Relaxed structures from a DFT study of these cases:
- a Si dangling bond (backed by two Si and one O) with added F near the interface of HfO2/nitrided SiO2 on Si(001)
- a Si dangling bond (backed by two Si and one O) near the interface of HfO2/nitrided SiO2 on Si(001)

They can include metastable forms and reference structures, such as a clean host or a free molecule. Learned potentials proposed many of the starting structures, and made any amorphous part.

A periodic cell (FH3Hf33N8O122Si124), relaxed in r2SCAN:
291
Lattice="10.8885 0 0 0 10.8885 0 0.129 1.8907 38.3862" pbc="T T T"
O 0.242 6.107 0.03
O 2.253 8.242 0.044
Si 1.685 2.238 0.247
Si 6.536 1.259 0.292
Si 7.025 7.482 0.32
Si 9.167 9.775 0.33
Si 9.983 4.993 0.407
Si 4.727 10.562 0.419
Si 3.866 4.447 0.504
Si 1.238 7.174 0.819
Si 2.826 0.57 1.511
Si 5.557 3.153 1.503
Si 8.236 5.974 1.646
Si 0.085 3.26 1.655
Si 5.493 8.694 1.651
Si 8.137 0.422 1.774
Si 10.78 8.754 1.772
Si 2.746 5.867 1.985
Si 6.869 4.547 2.934
Si 1.426 10.114 2.941
Si 4.134 1.891 2.986
Si 9.571 1.871 2.977
Si 9.483 7.338 3.128
Si 4.158 7.356 3.083
Si 6.817 9.952 3.149
Si 1.346 4.509 3.222
Si 0.073 0.543 4.357
Si 5.438 0.499 4.393
Si 8.209 3.226 4.357
Si 5.54 5.943 4.365
Si 2.742 8.725 4.37
Si 2.793 3.18 4.463
Si 10.873 5.958 4.462
Si 8.169 8.653 4.521
Si 6.834 1.863 5.72
Si 4.154 4.601 5.743
Si 1.399 7.339 5.745
Si 9.594 10.056 5.742
Si 1.405 1.844 5.807
Si 9.525 4.576 5.794
Si 6.832 7.275 5.837
Si 4.09 10.049 5.783
Si 8.204 0.514 7.086
Si 0.034 3.23 7.14
Si 5.492 3.223 7.104
Si 2.776 5.963 7.088
Si 0.031 8.68 7.112
Si 5.454 8.673 7.142
Si 2.746 0.49 7.177
Si 8.2 5.93 7.185
Si 4.122 1.887 8.497
Si 9.534 1.859 8.479
Si 1.418 4.612 8.473
Si 6.816 4.573 8.5
Si 4.109 7.299 8.494
Si 9.599 7.304 8.509
Si 1.368 10.011 8.499
Si 6.854 10.048 8.477
Si 10.895 0.497 9.831
Si 8.195 3.242 9.838
Si 2.709 8.622 9.829
Si 8.202 8.658 9.834
Si 5.494 0.532 9.852
Si 2.765 3.266 9.86
Si 5.457 5.924 9.86
Si 0.099 5.958 9.886
Si 4.072 10.002 11.103
Si 1.352 1.9 11.157
Si 6.818 1.957 11.23
Si 9.594 4.572 11.187
Si 6.859 7.262 11.187
Si 9.579 9.991 11.2
Si 4.089 4.628 11.29
Si 1.475 7.271 11.322
Si 5.371 8.577 12.433
Si 2.717 11.392 12.419
Si 8.214 11.43 12.449
Si 10.925 3.242 12.598
Si 8.275 5.927 12.563
Si 0.07 8.635 12.601
Si 5.458 3.326 12.669
Si 2.835 5.952 12.816
Si 6.711 10.075 13.551
Si 3.982 1.878 13.818
Si 9.543 1.805 13.895
Si 1.441 10.046 13.864
Si 9.64 7.27 13.996
Si 1.365 4.57 14.107
Si 6.882 4.705 14.052
Si 4.31 7.322 14.194
Si 7.831 8.501 14.739
Si 5.197 11.166 14.944
Si 8.371 3.336 15.217
Si 3.028 8.998 15.235
Si 0.212 11.514 15.21
Si 2.419 2.837 15.303
Si 6.494 6.71 15.36
Si 10.595 5.603 15.495
O 9.511 4.41 15.604
O 4.155 10.119 15.641
O 1.28 1.733 15.795
H 7.995 9.15 16.045
O 5.982 1.015 16.129
O 10.367 10.698 16.424
H 3.11 3.327 16.517
O 7.853 2.737 16.646
O 2.272 8.574 16.62
O 7.271 6.717 16.902
O 10.791 5.877 17.108
Si 7.006 1.498 17.246
O 7.992 11.154 17.582
Si 9.408 10.373 17.676
O 2.288 6.267 17.824
O 4.461 7.809 17.825
O 9.247 8.738 17.824
Si 2.828 7.781 17.933
Si 7.977 7.721 18.026
Si 0.873 5.688 18.399
O 6.06 2 18.453
O 6.815 8.749 18.477
O 1.405 4.159 18.786
O 4.21 3.942 18.868
O 10.101 11.015 18.999
Si 5.418 8.224 19.069
Si 5.639 3.292 19.306
O 8.291 6.725 19.317
N 2.396 8.332 19.449
N 6.891 4.333 19.588
Si 2.79 4.214 19.657
O 0.264 6.398 19.736
O 2.716 11.075 19.84
O 5.718 6.883 19.946
O 4.819 9.422 19.959
Si 7.018 5.922 20.078
Si 3.217 9.579 20.226
O 8.388 1.909 20.304
Si 9.581 11.756 20.328
O 2.785 5.52 20.578
O 2.838 2.886 20.682
O 0.077 1.692 20.905
O 5.478 2.685 20.922
O 9.782 4.228 21.104
Hf 1.802 7.283 21.2
O 9.391 10.598 21.427
Hf 7.736 3.532 21.452
Hf 9.743 6.336 21.5
O 10.771 8.264 21.592
Hf 1.929 11.535 21.579
Si 4.077 2.761 21.743
N 7.576 5.696 21.682
Si 10.6 3.033 21.879
N 2.684 9.439 21.861
O 8.331 8.213 21.966
Si 9.582 9.203 22.178
O 0.641 5.891 22.315
O 3.599 1.396 22.494
O 1.073 3.327 22.63
O 9.327 2.503 22.741
O 4.075 3.978 22.809
O 2.987 6.75 22.864
O 5.479 8.169 23.039
Hf 7.115 7.143 23.254
O 7.004 3.404 23.399
Hf 2.148 4.948 23.417
O 1.353 11.309 23.499
O 9.221 6.342 23.661
Hf 3.646 8.537 23.666
O 9.698 9.589 23.754
O 1.445 8.368 24.303
Hf 3.063 1.274 24.588
O 4.934 2.113 24.627
Hf 8.361 2.306 24.557
Hf 5.345 4.127 24.552
O 6.378 5.882 24.763
O 7.099 11.572 24.757
Hf 0.561 9.995 24.944
O 1.082 5.646 24.986
O 3.583 10.276 25.029
O 2.037 3.016 25.058
O 3.604 4.919 25.145
O 7.503 8.291 25.059
O 9.815 11.834 25.082
O 9.91 3.658 25.189
Hf 9.938 5.648 25.348
Hf 8.309 10.095 25.34
O 3.743 7.648 25.5
Hf 0.322 2.289 25.984
Hf 1.942 7.237 25.998
O 1.49 11.502 26.01
O 9.945 9.486 26.293
Hf 5.779 1.413 26.472
O 7.722 2.561 26.459
Hf 6.917 6.854 26.543
O 5.332 3.593 26.617
O 8.486 5.725 26.638
O 3.653 1.617 26.701
Hf 3.211 3.777 26.843
O 1.431 9.074 26.752
O 10.866 6.71 27.044
Hf 3.059 10.399 27.194
O 5.577 8.186 27.322
O 7.7 10.879 27.269
O 5.093 10.631 27.54
O 10.217 1.797 27.65
O 1.396 3.23 27.6
O 2.623 5.941 27.636
O 5.841 5.763 27.92
O 8.095 8.206 28.002
Hf 10.082 8.502 27.998
Hf 8.286 1.778 28.296
O 6.207 1.943 28.429
Hf 6.561 9.547 28.523
Hf 4.385 7.172 28.61
O 3.085 8.796 28.629
O 1.92 11.238 28.666
O 3.871 3.805 28.844
Hf 5.919 3.908 28.792
Hf 0.905 5.759 28.861
Hf 0.725 1.972 29.213
O 7.918 3.611 29.294
O 10.307 10.039 29.269
O 0.561 7.689 29.356
O 10.683 4.134 29.492
O 5.607 8.313 29.827
Hf 1.531 9.599 29.933
O 9.54 1.733 30.031
O 7.338 10.519 30.236
O 4.619 6.056 30.325
O 2.051 5.671 30.372
O 1.956 2.894 30.614
Hf 9.258 3.772 30.833
Hf 3.415 4.372 30.803
O 5.547 3.596 30.884
O 0.864 11.598 30.943
O 8.772 5.655 31.101
O 3.022 9.79 31.16
Hf 9.744 10.91 31.242
O 0.187 9.257 31.643
Hf 5.447 7.476 31.719
Si 6.682 10.678 31.82
Si 6.073 2.675 32.147
N 5.545 11.973 32.053
O 7.771 2.758 32.3
O 10.954 4.066 32.34
Hf 1.162 2.237 32.42
N 5.704 9.393 32.357
Si 8.439 6.421 32.496
O 9.103 7.917 32.54
O 6.864 6.509 32.641
O 0.509 6.644 32.575
Hf 3.994 10.477 32.643
N 8.144 10.964 32.635
Si 10.709 8.116 32.718
N 10.17 12.466 32.725
O 3.106 3.87 32.817
O 3.977 6.957 32.898
Si 8.596 12.439 33.311
Si 10.835 5.331 33.354
O 5.609 3.46 33.493
O 2.619 12.051 33.491
O 9.242 5.573 33.643
O 2.925 9.482 33.995
Si 4.17 3.883 34.072
O 0.325 8.621 34.161
Si 3.973 6.802 34.498
O 1.078 2.54 34.848
O 0.689 5.052 34.767
Si 1.82 8.623 34.782
O 8.238 1.853 34.884
O 4.267 5.263 34.871
Si 2.524 1.762 35.013
O 2.489 7.168 35.038
O 3.716 2.81 35.207
O 5.143 7.7 35.21
Si 0.434 3.792 35.749
O 9.737 3.672 35.932
O 1.592 9.278 36.231
Si 8.673 2.51 36.316
O 2.525 11.681 36.264
O 4.246 9.708 36.627
Si 5.141 8.354 36.684
Si 2.731 10.202 36.872
O 7.395 3.097 37.154
O 1.202 3.745 37.154
O 6.585 8.752 37.292
O 9.561 12.398 37.264
F 9.589 6.315 37.393
H 4.632 12.095 37.389
O 4.471 7.265 37.656
O 2.921 5.271 38.273
O 8.256 10.49 38.269

A periodic cell (FH3Hf33N8O122Si124), relaxed in HSE06:
291
Lattice="10.8885 0 0 0 10.8885 0 0.129 1.8907 38.3862" pbc="T T T"
O 0.231 6.114 0.058
O 2.23 8.252 0.053
Si 6.534 1.254 0.302
Si 1.686 2.232 0.267
Si 7.025 7.479 0.34
Si 9.162 9.77 0.34
Si 9.975 5.002 0.431
Si 4.721 10.564 0.443
Si 3.866 4.435 0.527
Si 1.232 7.178 0.836
Si 2.827 0.574 1.539
Si 5.557 3.142 1.521
Si 0.085 3.264 1.665
Si 8.232 5.978 1.672
Si 5.496 8.698 1.667
Si 8.136 0.422 1.781
Si 10.775 8.76 1.788
Si 2.745 5.87 1.993
Si 6.865 4.544 2.946
Si 4.135 1.893 3.005
Si 9.57 1.875 2.982
Si 1.424 10.117 2.955
Si 9.48 7.345 3.144
Si 4.157 7.359 3.092
Si 1.344 4.514 3.23
Si 6.816 9.958 3.159
Si 0.071 0.549 4.363
Si 5.439 0.501 4.403
Si 8.21 3.226 4.362
Si 5.539 5.944 4.37
Si 2.741 8.728 4.376
Si 2.792 3.186 4.47
Si 10.872 5.964 4.468
Si 8.167 8.66 4.531
Si 6.835 1.867 5.724
Si 4.152 4.607 5.745
Si 1.399 7.342 5.748
Si 9.593 10.063 5.745
Si 1.404 1.849 5.809
Si 9.525 4.58 5.795
Si 6.831 7.279 5.839
Si 4.089 10.051 5.787
Si 8.203 0.519 7.085
Si 0.034 3.234 7.138
Si 5.491 3.229 7.102
Si 2.776 5.969 7.086
Si 0.031 8.685 7.109
Si 5.454 8.677 7.14
Si 2.746 0.495 7.175
Si 8.2 5.936 7.183
Si 4.122 1.892 8.491
Si 9.533 1.864 8.473
Si 1.418 4.617 8.466
Si 6.815 4.58 8.493
Si 4.109 7.303 8.489
Si 9.599 7.31 8.504
Si 1.367 10.015 8.493
Si 6.853 10.053 8.471
Si 5.494 0.537 9.842
Si 10.894 0.502 9.821
Si 8.194 3.248 9.824
Si 2.765 3.271 9.849
Si 2.708 8.627 9.817
Si 8.203 8.664 9.824
Si 5.458 5.931 9.852
Si 0.101 5.964 9.876
Si 1.35 1.906 11.142
Si 4.069 10.009 11.087
Si 6.817 1.964 11.214
Si 9.593 4.577 11.167
Si 6.86 7.271 11.174
Si 9.58 9.995 11.188
Si 4.088 4.635 11.275
Si 1.478 7.276 11.309
Si 5.371 8.588 12.414
Si 2.712 11.396 12.4
Si 8.216 11.44 12.429
Si 8.276 5.931 12.539
Si 10.924 3.25 12.576
Si 5.456 3.332 12.647
Si 0.071 8.639 12.584
Si 2.837 5.958 12.8
Si 6.713 10.085 13.528
Si 3.98 1.883 13.791
Si 1.438 10.051 13.849
Si 9.546 1.815 13.872
Si 6.881 4.711 14.02
Si 9.644 7.264 13.968
Si 1.363 4.572 14.082
Si 4.312 7.333 14.168
Si 7.833 8.495 14.694
Si 5.196 11.175 14.92
Si 8.367 3.347 15.188
Si 3.031 9.007 15.214
Si 0.209 11.523 15.192
Si 2.417 2.841 15.274
Si 6.483 6.718 15.314
Si 10.596 5.601 15.473
O 9.505 4.418 15.576
O 4.157 10.125 15.607
O 1.279 1.74 15.764
H 7.994 9.139 16.004
O 5.961 1.032 16.11
O 10.361 10.718 16.41
H 3.108 3.332 16.486
O 7.835 2.748 16.608
O 2.281 8.588 16.6
O 7.241 6.743 16.858
O 10.799 5.871 17.082
Si 6.994 1.512 17.216
O 7.981 11.171 17.543
Si 9.392 10.389 17.651
O 2.28 6.29 17.805
O 4.452 7.818 17.816
O 9.22 8.756 17.788
Si 2.823 7.799 17.918
Si 7.951 7.736 17.985
O 6.065 2.014 18.434
Si 0.873 5.698 18.38
O 6.798 8.76 18.454
O 4.212 3.945 18.846
O 1.414 4.175 18.761
O 10.074 11.024 18.982
Si 5.412 8.226 19.056
Si 5.635 3.296 19.294
O 8.272 6.731 19.263
N 2.39 8.35 19.433
Si 2.796 4.23 19.633
N 6.885 4.336 19.588
O 0.261 6.401 19.718
O 2.728 11.084 19.843
O 5.721 6.887 19.926
O 4.82 9.417 19.956
Si 7.023 5.931 20.052
Si 3.22 9.584 20.215
O 8.39 1.909 20.311
Si 9.579 11.755 20.323
O 2.794 5.541 20.54
O 2.834 2.915 20.668
O 0.076 1.684 20.903
O 5.465 2.688 20.903
O 9.784 4.225 21.102
Hf 1.807 7.282 21.177
Hf 7.741 3.543 21.437
O 9.406 10.589 21.414
Hf 9.75 6.336 21.498
O 10.773 8.258 21.593
Hf 1.93 11.514 21.581
Si 4.067 2.771 21.725
N 7.591 5.71 21.654
N 2.683 9.437 21.848
Si 10.6 3.029 21.871
O 8.339 8.214 21.966
Si 9.588 9.201 22.176
O 0.652 5.887 22.293
O 3.587 1.41 22.481
O 1.065 3.329 22.63
O 9.329 2.503 22.733
O 4.077 3.979 22.799
O 2.983 6.751 22.848
O 5.479 8.16 23.043
Hf 7.119 7.145 23.247
O 7.01 3.41 23.386
Hf 2.149 4.951 23.408
O 1.369 11.304 23.505
O 9.224 6.333 23.647
Hf 3.645 8.529 23.665
O 9.704 9.595 23.749
O 1.457 8.37 24.31
Hf 8.364 2.302 24.539
Hf 5.349 4.125 24.544
Hf 3.073 1.269 24.586
O 4.941 2.113 24.625
O 6.383 5.883 24.757
O 7.11 11.57 24.756
Hf 0.57 9.992 24.946
O 1.083 5.652 24.974
O 3.591 10.274 25.031
O 2.049 3.008 25.057
O 3.606 4.91 25.134
O 7.502 8.294 25.054
O 9.818 11.832 25.08
O 9.909 3.656 25.185
Hf 9.94 5.646 25.335
Hf 8.315 10.096 25.347
O 3.742 7.642 25.493
Hf 0.333 2.289 25.967
Hf 1.947 7.231 26.003
O 1.499 11.499 26.008
O 9.951 9.467 26.284
O 7.712 2.583 26.431
Hf 5.779 1.417 26.472
Hf 6.91 6.863 26.538
O 5.331 3.597 26.613
O 8.491 5.753 26.622
O 3.659 1.611 26.695
Hf 3.22 3.78 26.84
O 1.438 9.069 26.753
O 10.873 6.691 27.04
Hf 3.065 10.396 27.197
O 5.58 8.188 27.341
O 7.699 10.894 27.274
O 10.234 1.807 27.629
O 1.399 3.239 27.592
O 2.617 5.932 27.629
O 5.099 10.636 27.551
O 5.851 5.767 27.931
O 8.095 8.22 27.995
Hf 10.087 8.483 27.991
Hf 8.294 1.824 28.258
O 6.22 1.956 28.417
Hf 6.567 9.553 28.536
Hf 4.396 7.169 28.633
O 3.088 8.789 28.639
O 1.922 11.223 28.671
O 3.884 3.818 28.838
Hf 5.934 3.913 28.807
Hf 0.895 5.726 28.86
Hf 0.727 1.971 29.198
O 7.923 3.596 29.337
O 0.554 7.663 29.347
O 10.316 10.013 29.264
O 10.705 4.073 29.532
O 5.621 8.303 29.838
Hf 1.525 9.588 29.935
O 9.525 1.696 29.969
O 2.065 5.667 30.347
O 4.639 6.049 30.344
O 7.366 10.48 30.275
O 1.989 2.867 30.611
Hf 3.42 4.369 30.797
O 5.509 3.566 30.887
Hf 9.302 3.676 30.914
O 0.834 11.606 30.939
O 8.822 5.575 31.152
O 2.999 9.791 31.181
Hf 9.72 10.918 31.203
O 0.161 9.264 31.641
Hf 5.489 7.461 31.732
Si 6.699 10.66 31.849
N 5.544 11.943 32.061
Si 6.029 2.654 32.152
O 7.708 2.762 32.308
Hf 1.176 2.266 32.398
O 0.154 4.116 32.355
N 5.715 9.38 32.377
Si 8.479 6.378 32.516
N 10.094 1.75 32.573
O 6.904 6.483 32.641
O 0.543 6.676 32.629
O 9.118 7.886 32.552
Si 10.712 8.132 32.734
Hf 4 10.461 32.65
N 8.167 10.975 32.654
O 3.081 3.86 32.813
O 4.016 6.965 32.909
Si 8.575 12.482 33.285
Si 10.882 5.35 33.389
O 5.561 3.429 33.498
O 2.59 12.046 33.488
O 9.287 5.564 33.681
O 2.946 9.496 34.032
Si 4.133 3.874 34.076
O 0.338 8.676 34.16
Si 3.977 6.8 34.504
O 0.714 5.038 34.806
Si 1.829 8.631 34.788
O 8.277 1.876 34.872
O 1.041 2.511 34.868
O 4.249 5.255 34.865
Si 2.493 1.745 35.014
O 2.484 7.168 35.013
O 3.667 2.81 35.209
O 5.138 7.685 35.241
Si 0.436 3.778 35.779
O 9.741 3.678 35.98
Si 8.674 2.511 36.327
O 1.603 9.25 36.25
O 2.529 11.655 36.254
Si 5.143 8.339 36.714
O 4.246 9.69 36.669
Si 2.731 10.188 36.886
O 7.388 3.083 37.161
O 1.21 3.722 37.178
O 6.584 8.743 37.318
O 9.545 12.384 37.269
F 9.566 6.341 37.421
H 4.605 12.101 37.416
O 4.488 7.245 37.684
O 2.921 5.264 38.297
O 8.259 10.479 38.291
